Relaxed structures: In0.5Ga0.5P/In0.5Al0.375Ga0.125As0.8125P0.1875 on GaAs(001)

Each layer is strained to the substrate's lattice, and an alloy is one quasirandom cell.

Bulk In0.5Al0.375Ga0.125As0.8125P0.1875, strained in its (001) plane (6 Al, 13 As, 2 Ga, 8 In and 3 P atoms), relaxed in r2SCAN+rVV10:
32
Lattice="7.9917 0 0 0 7.9917 0 0 0 12.0141" pbc="T T T"
Al 3.961 4.046 0.704
In 0.029 4.072 0.656
Al 0.031 7.915 0.656
Al 3.961 7.95 0.707
As 6.006 7.973 2.018
As 5.898 4.01 2.135
As 1.982 7.87 2.138
As 2.089 4.114 2.257
In 2.032 1.955 3.703
In 5.961 1.959 3.689
Ga 1.989 6.038 3.749
In 6.004 6.03 3.739
P 0.104 6.009 5.152
As 7.985 1.989 5.267
As 3.897 6.112 5.266
As 4.006 1.878 5.39
In 3.961 4.035 6.82
In 0.046 4.072 6.768
In 0.001 7.919 6.812
Al 4.011 7.945 6.862
P 5.906 7.861 8.265
As 6.017 4.116 8.375
As 2.095 7.971 8.373
As 1.983 4.007 8.491
In 5.959 1.925 9.762
Ga 2.02 1.96 9.81
Al 6.005 6.068 9.802
Al 1.979 6.028 9.851
P 7.981 6.115 11.142
As 4.001 6.005 11.243
As 0.089 1.89 11.256
As 3.894 1.997 11.367

A superlattice of the two layers (9 Al, 20 As, 15 Ga, 24 In and 28 P atoms), relaxed in r2SCAN:
96
Lattice="7.9917 0 0 0 7.9917 0 0 0 35.0205" pbc="T T T"
Ga 3.998 4.03 0.637
Ga 0.002 4.077 0.6
In 7.989 7.918 0.659
Ga 3.997 7.95 0.695
P 1.993 4.014 1.911
P 6 4.113 1.956
P 5.891 7.877 2.099
P 2.1 7.988 2.058
In 5.969 2.041 3.454
In 2.031 2.051 3.499
Ga 5.953 5.949 3.465
In 2.032 5.953 3.521
P 7.867 5.987 4.84
P 7.984 1.995 4.957
P 4.118 5.885 4.961
P 4.014 2.115 5.06
Ga 4.044 4.033 6.426
In 7.952 4.03 6.426
In 7.942 7.949 6.428
In 4.036 7.966 6.423
P 2.108 4.104 7.781
P 5.888 4 7.902
P 1.995 7.882 7.903
P 5.987 0.007 8.025
Ga 2.036 5.951 9.246
In 2.03 2.037 9.255
Ga 5.953 2.043 9.272
Ga 5.96 5.96 9.258
P 7.99 5.881 10.511
P 7.88 2.12 10.618
P 4.002 5.982 10.62
P 4.101 2.007 10.727
Ga 4.029 4.029 12.001
Ga 7.945 4.037 11.986
Ga 4.038 7.957 11.971
In 7.948 7.963 11.959
P 1.99 4 13.238
P 2.103 0.006 13.283
P 5.987 4.102 13.383
P 5.884 7.892 13.431
In 2.036 2.01 14.791
In 5.95 2.009 14.845
In 2.025 5.991 14.786
Ga 5.952 5.992 14.825
P 7.898 6.077 16.177
P 0.022 1.913 16.294
P 4.075 5.975 16.289
P 3.964 2.018 16.428
Al 3.993 7.95 17.638
Al 7.989 7.956 17.608
In 0.01 4.03 17.683
Al 3.989 4.04 17.68
As 6 7.974 19.002
As 1.988 7.87 19.05
As 5.886 4.005 19.153
As 2.107 4.109 19.22
In 2.045 1.939 20.647
In 5.947 1.946 20.681
Ga 1.989 6.048 20.69
In 6.008 6.037 20.722
P 0.117 6.015 22.114
As 0.008 1.986 22.221
As 3.889 6.12 22.227
As 3.99 1.875 22.369
In 0.056 4.07 23.726
In 3.96 4.042 23.782
In 0.01 7.924 23.774
Al 4.01 7.941 23.829
P 5.91 7.86 25.22
As 6.021 4.117 25.334
As 2.097 7.967 25.335
As 1.986 4.007 25.459
In 5.958 1.921 26.721
Ga 2.022 1.952 26.769
Al 1.979 6.03 26.812
Al 6.007 6.074 26.759
P 7.983 6.125 28.098
As 0.091 1.873 28.211
As 4.001 6.017 28.2
As 3.893 1.982 28.328
Al 3.961 4.045 29.648
In 0.033 4.068 29.595
Al 0.039 7.911 29.645
Al 3.956 7.946 29.705
As 6.012 7.967 31.006
As 5.902 4.008 31.057
As 2.089 4.11 31.19
As 1.978 7.863 31.157
In 5.969 1.982 32.637
In 2.023 1.988 32.678
Ga 1.987 5.986 32.733
In 6.012 5.996 32.69
P 0.089 5.912 34.134
As 7.97 2.082 34.246
As 3.92 6.013 34.229
As 4.019 1.971 34.338
